Relaxed structures: Fd-3m ScNi2(111) on Fm-3m Fe3Al(111)

3 cells of ScNi2(111) on 4 of Fe3Al(111), with [11-2] along [10-1]; the film is strained by −2.8% and −2.8% in the plane and +2.1% along its normal. The learned potential PET-MAD placed the film on the substrate, for up to three pairs of terminations. DFT then relaxed up to 6 Å on each side of the interface, with the rest of the substrate held and the rest of the film rigid, and the same atoms of each slab alone.

The interface (16 Al, 48 Fe, 36 Ni and 18 Sc atoms), relaxed in r2SCAN+rVV10:
118
Lattice="8.1382 0 0 -4.0691 7.0479 0 0 0 38.4" pbc="T T F"
Al 2.035 1.175 6.811
Al 6.104 1.175 6.811
Al 0 4.699 6.811
Al 4.069 4.699 6.811
Fe 0 2.349 7.642
Fe 4.069 2.349 7.642
Fe -2.035 5.873 7.642
Fe 2.035 5.873 7.642
Fe 0 0 8.473
Fe 4.069 0 8.473
Fe -2.035 3.524 8.473
Fe 2.035 3.524 8.473
Fe 2.035 1.175 9.303
Fe 6.104 1.175 9.303
Fe 0 4.699 9.303
Fe 4.069 4.699 9.303
Al 0 2.349 10.134
Al 4.069 2.349 10.134
Al -2.035 5.873 10.134
Al 2.035 5.873 10.134
Fe 0 0 10.964
Fe 4.069 0 10.964
Fe -2.035 3.524 10.964
Fe 2.035 3.524 10.964
Fe 2.035 1.175 11.795
Fe 6.104 1.175 11.795
Fe 0 4.699 11.795
Fe 4.069 4.699 11.795
Fe 0 2.349 12.626
Fe 4.069 2.349 12.626
Fe -2.035 5.873 12.626
Fe 2.035 5.873 12.626
Al 0 0 13.456
Al 4.069 0 13.456
Al -2.035 3.524 13.456
Al 2.035 3.524 13.456
Fe 2.024 1.18 14.266
Fe 6.092 1.181 14.266
Fe -0.011 4.705 14.266
Fe 4.058 4.705 14.293
Fe -0.025 2.364 15.105
Fe 4.04 2.36 15.132
Fe -2.059 5.892 15.132
Fe 2.002 5.892 15.131
Fe 8.096 0.015 15.923
Fe 2.002 3.55 15.922
Fe 6.058 3.551 15.92
Fe 4.029 0.022 15.961
Al 1.983 1.205 16.719
Al 6.065 1.205 16.72
Al -0.046 4.715 16.721
Al 4.026 4.721 16.799
Fe 4.032 2.339 17.702
Fe -0.039 2.37 17.725
Fe -2.05 5.915 17.7
Fe 1.967 5.907 17.699
Fe 2.048 3.566 18.329
Fe 6.021 3.584 18.332
Fe 4.016 7.012 18.332
Fe 4.028 0.021 18.446
Fe 1.879 1.238 19.176
Fe 6.16 1.277 19.176
Fe -0.019 4.595 19.177
Fe 4.03 4.715 19.367
Ni 4.023 2.301 20.13
Ni -2.006 5.904 20.123
Ni 1.951 5.936 20.121
Ni 0.004 0.012 20.807
Ni 6.071 3.498 20.802
Ni 1.977 3.559 20.799
Ni 6.115 1.106 21.346
Ni 2.057 1.253 21.344
Ni -0.113 4.718 21.348
Sc 4.047 0.009 21.907
Sc 4.037 4.703 22.049
Sc -0.027 2.36 22.287
Ni 5.344 2.48 22.964
Ni 1.461 4.691 22.965
Ni -2.816 6.95 22.962
Sc 2.756 2.368 23.502
Sc -1.436 4.764 23.503
Sc 2.669 6.99 23.503
Ni 2.69 0.016 24.947
Ni 0.655 1.183 24.937
Ni 4.728 1.181 24.95
Ni 6.756 2.362 24.936
Ni 0.656 3.535 24.941
Ni 0.648 5.883 24.945
Ni 4.723 3.551 24.998
Ni 2.701 4.702 25.001
Ni 4.706 5.877 25
Sc 6.767 0.022 26.448
Sc 2.698 2.371 26.448
Sc -1.372 4.72 26.448
Ni 4.053 0.02 26.983
Ni -0.016 2.37 26.983
Ni 4.053 4.719 26.983
Sc 1.341 0.021 27.474
Sc 5.41 2.37 27.474
Sc 1.34 4.72 27.474
Ni 5.404 0.019 29
Ni -0.691 1.197 28.999
Ni 3.379 1.19 28.998
Ni 1.335 2.369 29
Ni -0.691 3.539 28.998
Ni 3.378 3.546 28.999
Ni 5.404 4.718 29
Ni -0.691 5.896 28.999
Ni 3.379 5.888 28.998
Sc 1.344 0.018 30.397
Sc 5.413 2.367 30.397
Sc 1.344 4.717 30.397
Ni 6.771 0.017 30.986
Ni 2.702 2.366 30.986
Ni -1.367 4.716 30.986
Sc 4.058 0.015 31.566
Sc -0.012 2.365 31.566
Sc 4.058 4.714 31.566

The strained slab of Fd-3m ScNi2(111) alone (36 Ni and 18 Sc atoms), relaxed in r2SCAN+rVV10:
54
Lattice="8.1382 0 0 -4.0691 7.0479 0 0 0 24" pbc="T T F"
Ni 2.036 1.167 6.734
Ni 6.105 1.152 6.738
Ni 4.057 2.335 6.737
Ni 2.036 3.501 6.738
Ni 6.105 3.517 6.734
Ni -0.012 4.684 6.737
Ni -2.033 5.85 6.738
Ni 2.036 5.866 6.734
Ni 4.057 7.034 6.737
Sc -0.004 2.333 7.908
Sc 4.065 4.683 7.908
Sc -0.005 7.032 7.908
Ni 5.423 2.337 8.652
Ni 1.354 4.686 8.652
Ni -2.716 7.036 8.652
Sc 2.709 2.334 9.145
Sc -1.361 4.683 9.145
Sc 2.709 7.033 9.145
Ni 0.675 1.162 10.643
Ni 4.745 1.163 10.646
Ni 6.779 2.336 10.643
Ni 0.676 3.512 10.646
Ni 4.744 3.511 10.643
Ni 2.71 4.685 10.643
Ni 0.675 5.86 10.643
Ni 4.745 5.861 10.646
Ni -1.359 7.034 10.643
Sc 2.713 2.343 12.118
Sc -1.356 4.693 12.118
Sc 2.713 7.042 12.118
Ni -0.001 2.342 12.652
Ni 4.069 4.691 12.652
Ni -0.001 7.041 12.652
Sc 5.426 2.342 13.143
Sc 1.356 4.692 13.143
Sc -2.713 7.041 13.143
Ni -0.676 1.169 14.668
Ni 3.394 1.162 14.667
Ni 1.351 2.341 14.669
Ni -0.675 3.511 14.667
Ni 3.394 3.519 14.668
Ni 5.42 4.69 14.669
Ni -0.676 5.868 14.668
Ni 3.394 5.861 14.667
Ni 1.351 7.04 14.669
Sc 5.429 2.34 16.066
Sc 1.36 4.689 16.066
Sc -2.709 7.038 16.066
Ni 2.718 2.338 16.655
Ni -1.351 4.688 16.655
Ni 2.718 7.037 16.655
Sc 0.004 2.337 17.235
Sc 4.073 4.686 17.235
Sc 0.004 7.036 17.235

The interface (16 Al, 48 Fe, 36 Ni and 18 Sc atoms), relaxed in r2SCAN+rVV10:
118
Lattice="8.1382 0 0 -4.0691 7.0479 0 0 0 38.4" pbc="T T F"
Fe 2.035 1.175 6.801
Fe 6.104 1.175 6.801
Fe 0 4.699 6.801
Fe 4.069 4.699 6.801
Fe 0 2.349 7.632
Fe 4.069 2.349 7.632
Fe -2.035 5.873 7.632
Fe 2.035 5.873 7.632
Fe 0 0 8.462
Fe 4.069 0 8.462
Fe -2.035 3.524 8.462
Fe 2.035 3.524 8.462
Al 2.035 1.175 9.293
Al 6.104 1.175 9.293
Al 0 4.699 9.293
Al 4.069 4.699 9.293
Fe 0 2.349 10.123
Fe 4.069 2.349 10.123
Fe -2.035 5.873 10.123
Fe 2.035 5.873 10.123
Fe 0 0 10.954
Fe 4.069 0 10.954
Fe -2.035 3.524 10.954
Fe 2.035 3.524 10.954
Fe 2.035 1.175 11.785
Fe 6.104 1.175 11.785
Fe 0 4.699 11.785
Fe 4.069 4.699 11.785
Al 0 2.349 12.615
Al 4.069 2.349 12.615
Al -2.035 5.873 12.615
Al 2.035 5.873 12.615
Fe 0 0 13.446
Fe 4.069 0 13.446
Fe -2.035 3.524 13.446
Fe 2.035 3.524 13.446
Fe 2.011 1.192 14.28
Fe 6.081 1.188 14.309
Fe -0.018 4.71 14.283
Fe 4.04 4.71 14.281
Fe -0.027 2.376 15.118
Fe 4.02 2.379 15.115
Fe -2.075 5.896 15.108
Fe 1.99 5.886 15.118
Al 4.033 0.042 15.915
Al 8.072 0.028 15.915
Al 6.064 3.531 15.91
Al 1.989 3.555 15.971
Fe 1.98 1.194 16.761
Fe -0.054 4.738 16.771
Fe 4.043 4.718 16.765
Fe 6.059 1.2 16.925
Fe -0.001 2.413 17.601
Fe 3.965 2.399 17.591
Fe 1.996 5.837 17.598
Fe -2.083 5.906 17.584
Fe 4.124 0.057 18.381
Fe 8.018 0.097 18.382
Fe 6.026 3.459 18.373
Fe 1.978 3.551 18.565
Al 2.016 1.108 19.153
Al -0.162 4.759 19.166
Al 4.081 4.794 19.157
Al 6.069 1.203 19.462
Ni 0.052 2.397 20.193
Ni 3.981 2.411 20.171
Ni 1.992 5.817 20.182
Ni 4.038 0.039 20.805
Ni -2.02 3.517 20.803
Ni 4.031 7.033 20.814
Ni 1.931 1.175 21.363
Ni 4.121 4.632 21.364
Ni 0.031 4.791 21.37
Sc 2.032 3.535 21.802
Sc 6.091 1.172 22.226
Sc -2.041 5.88 22.283
Ni 3.518 1.16 22.991
Ni -0.773 3.414 22.986
Ni 3.328 6.007 22.991
Sc 0.666 1.261 23.531
Sc 4.68 3.489 23.533
Sc 0.735 5.837 23.541
Ni 2.716 0 24.97
Ni 6.777 0.02 25.028
Ni 4.754 1.171 25.027
Ni 6.76 2.346 25.026
Ni 2.706 2.353 24.995
Ni 0.671 3.531 24.998
Ni -1.372 4.697 24.962
Ni 2.711 4.701 24.998
Ni -3.397 5.891 24.962
Sc 0.68 1.189 26.482
Sc 4.749 3.538 26.482
Sc 0.68 5.888 26.482
Ni 6.104 1.188 27.016
Ni 2.035 3.537 27.016
Ni -2.034 5.886 27.016
Sc 3.392 1.188 27.508
Sc -0.677 3.537 27.508
Sc 3.392 5.887 27.508
Ni 1.361 0.008 29.032
Ni 5.429 0.015 29.033
Ni -0.683 1.187 29.034
Ni 1.36 2.364 29.033
Ni 5.43 2.357 29.032
Ni 3.386 3.536 29.034
Ni -2.709 4.714 29.033
Ni 1.361 4.706 29.032
Ni -0.683 5.885 29.034
Sc 3.396 1.185 30.431
Sc -0.673 3.534 30.431
Sc 3.396 5.884 30.431
Ni 0.685 1.184 31.02
Ni 4.754 3.533 31.02
Ni 0.684 5.883 31.02
Sc 6.109 1.182 31.6
Sc 2.04 3.532 31.6
Sc -2.029 5.881 31.6

The slab of Fm-3m Fe3Al(111) alone (16 Al and 48 Fe atoms), relaxed in r2SCAN+rVV10:
64
Lattice="8.1382 0 0 -4.0691 7.0479 0 0 0 25.6" pbc="T T F"
Fe 2.035 1.175 6.571
Fe 6.104 1.175 6.571
Fe 0 4.699 6.571
Fe 4.069 4.699 6.571
Fe 0 2.349 7.401
Fe 4.069 2.349 7.401
Fe -2.035 5.873 7.401
Fe 2.035 5.873 7.401
Fe 0 0 8.232
Fe 4.069 0 8.232
Fe -2.035 3.524 8.232
Fe 2.035 3.524 8.232
Al 2.035 1.175 9.062
Al 6.104 1.175 9.062
Al 0 4.699 9.062
Al 4.069 4.699 9.062
Fe 0 2.349 9.893
Fe 4.069 2.349 9.893
Fe -2.035 5.873 9.893
Fe 2.035 5.873 9.893
Fe 0 0 10.724
Fe 4.069 0 10.724
Fe -2.035 3.524 10.724
Fe 2.035 3.524 10.724
Fe 2.035 1.175 11.554
Fe 6.104 1.175 11.554
Fe 0 4.699 11.554
Fe 4.069 4.699 11.554
Al 0 2.349 12.385
Al 4.069 2.349 12.385
Al -2.035 5.873 12.385
Al 2.035 5.873 12.385
Fe 0 0 13.215
Fe 4.069 0 13.215
Fe -2.035 3.524 13.215
Fe 2.035 3.524 13.215
Fe 2.02 1.183 14.052
Fe 6.089 1.183 14.052
Fe -0.014 4.707 14.052
Fe 4.055 4.707 14.052
Fe -0.019 2.36 14.893
Fe 4.05 2.36 14.893
Fe -2.054 5.885 14.893
Fe 2.015 5.885 14.893
Al 4.051 0.01 15.693
Al 8.121 0.01 15.693
Al 2.017 3.534 15.693
Al 6.086 3.534 15.693
Fe 2.02 1.183 16.526
Fe 6.089 1.183 16.526
Fe -0.014 4.707 16.526
Fe 4.055 4.707 16.526
Fe -0.011 2.356 17.383
Fe 4.059 2.356 17.383
Fe -2.045 5.88 17.383
Fe 2.024 5.879 17.383
Fe 4.052 0.01 18.201
Fe 8.121 0.01 18.201
Fe 2.017 3.534 18.201
Fe 6.086 3.534 18.201
Al 2.02 1.183 18.98
Al 6.089 1.183 18.98
Al -0.014 4.707 18.98
Al 4.055 4.707 18.98

The interface (16 Al, 48 Fe, 36 Ni and 18 Sc atoms), relaxed in r2SCAN+rVV10:
118
Lattice="8.1382 0 0 -4.0691 7.0479 0 0 0 38.4" pbc="T T F"
Fe 0 0 6.802
Fe 4.069 0 6.802
Fe -2.035 3.524 6.802
Fe 2.035 3.524 6.802
Al 2.035 1.175 7.633
Al 6.104 1.175 7.633
Al 0 4.699 7.633
Al 4.069 4.699 7.633
Fe 0 2.349 8.463
Fe 4.069 2.349 8.463
Fe -2.035 5.873 8.463
Fe 2.035 5.873 8.463
Fe 0 0 9.294
Fe 4.069 0 9.294
Fe -2.035 3.524 9.294
Fe 2.035 3.524 9.294
Fe 2.035 1.175 10.125
Fe 6.104 1.175 10.125
Fe 0 4.699 10.125
Fe 4.069 4.699 10.125
Al 0 2.349 10.955
Al 4.069 2.349 10.955
Al -2.035 5.873 10.955
Al 2.035 5.873 10.955
Fe 0 0 11.786
Fe 4.069 0 11.786
Fe -2.035 3.524 11.786
Fe 2.035 3.524 11.786
Fe 2.035 1.175 12.616
Fe 6.104 1.175 12.616
Fe 0 4.699 12.616
Fe 4.069 4.699 12.616
Fe 0 2.349 13.447
Fe 4.069 2.349 13.447
Fe -2.035 5.873 13.447
Fe 2.035 5.873 13.447
Al 4.063 0.001 14.271
Al 8.13 0.003 14.267
Al 2.025 3.528 14.268
Al 6.096 3.528 14.308
Fe 2.023 1.178 15.143
Fe 6.094 1.169 15.137
Fe -0.002 4.705 15.14
Fe 4.045 4.71 15.139
Fe -0.028 2.367 15.935
Fe 4.062 2.367 15.933
Fe -2.057 5.871 15.933
Fe 2.012 5.886 15.973
Fe 4.016 0.026 16.735
Fe 8.117 0.025 16.73
Fe 1.998 3.525 16.733
Fe 6.07 3.539 16.836
Al 6.073 1.141 17.68
Al 1.998 1.192 17.727
Al 0.003 4.744 17.682
Al 3.987 4.74 17.677
Fe -0.059 2.393 18.43
Fe 4.076 2.377 18.426
Fe -2.08 5.85 18.433
Fe 1.998 5.89 18.677
Fe 0 0.045 19.068
Fe 3.989 0.027 19.075
Fe 2.02 3.496 19.072
Fe 6.077 3.535 19.235
Ni 6.08 1.133 20.207
Ni 0.025 4.727 20.211
Ni 4.012 4.736 20.204
Ni 0.007 2.306 20.78
Ni 3.997 2.358 20.778
Ni -2.017 5.921 20.786
Ni 4.1 0.079 21.278
Ni 1.932 3.523 21.279
Ni -4.031 6.985 21.274
Sc 2.03 5.875 21.831
Sc 6.087 3.522 21.921
Sc 2.023 1.18 22.286
Ni 7.387 1.3 22.904
Ni 3.515 3.513 22.903
Ni -0.766 5.76 22.899
Sc 4.819 1.179 23.433
Sc 0.611 3.596 23.43
Sc 4.708 5.798 23.431
Ni 0.664 1.18 24.876
Ni -1.366 2.366 24.944
Ni 2.708 2.353 24.881
Ni 4.75 3.518 24.943
Ni -1.38 4.694 24.944
Ni 2.697 4.698 24.894
Ni 0.669 5.882 24.896
Ni -1.366 7.043 24.878
Ni 2.709 7.045 24.898
Sc 4.744 1.186 26.389
Sc 0.675 3.535 26.389
Sc -3.394 5.885 26.389
Ni 2.03 1.185 26.923
Ni -2.039 3.534 26.923
Ni 2.03 5.883 26.923
Sc -0.682 1.185 27.414
Sc 3.387 3.535 27.414
Sc -0.682 5.884 27.414
Ni 1.355 0.012 28.939
Ni 5.425 0.005 28.939
Ni 3.381 1.184 28.941
Ni 1.356 2.354 28.939
Ni 5.424 2.362 28.939
Ni -0.688 3.533 28.941
Ni -2.713 4.704 28.939
Ni 1.355 4.711 28.939
Ni 3.381 5.882 28.941
Sc -0.678 1.182 30.337
Sc 3.391 3.532 30.337
Sc -0.678 5.881 30.337
Ni 4.748 1.181 30.926
Ni 0.679 3.531 30.926
Ni -3.39 5.88 30.926
Sc 2.035 1.18 31.506
Sc -2.034 3.529 31.506
Sc 2.035 5.878 31.506
